Relaxed crystal structures

CrNiB (Cmcm), relaxed in r2SCAN:
{"group": "Cmcm", "cell": {"a": 3.088, "b": 12.65, "c": 2.87}, "sites": [["Cr", "4c", 0, 0.4108, 0.25], ["Ni", "4c", 0, 0.2016, 0.25], ["B", "4c", 0, 0.0381, 0.25]]}

NiBeB (Cmcm), relaxed in r2SCAN:
{"group": "Cmcm", "cell": {"a": 2.643, "b": 12.309, "c": 2.952}, "sites": [["Ni", "4c", 0, 0.4003, 0.25], ["Be", "4c", 0, 0.2035, 0.25], ["B", "4c", 0, 0.0385, 0.25]]}

TiNiB (Pnma), relaxed in r2SCAN:
{"group": "Pnma", "cell": {"a": 5.711, "b": 3.266, "c": 6.65}, "sites": [["Ti", "4c", 0.0278, 0.25, 0.6794], ["Ni", "4c", 0.1467, 0.25, 0.0602], ["B", "4c", 0.2676, 0.25, 0.3771]]}
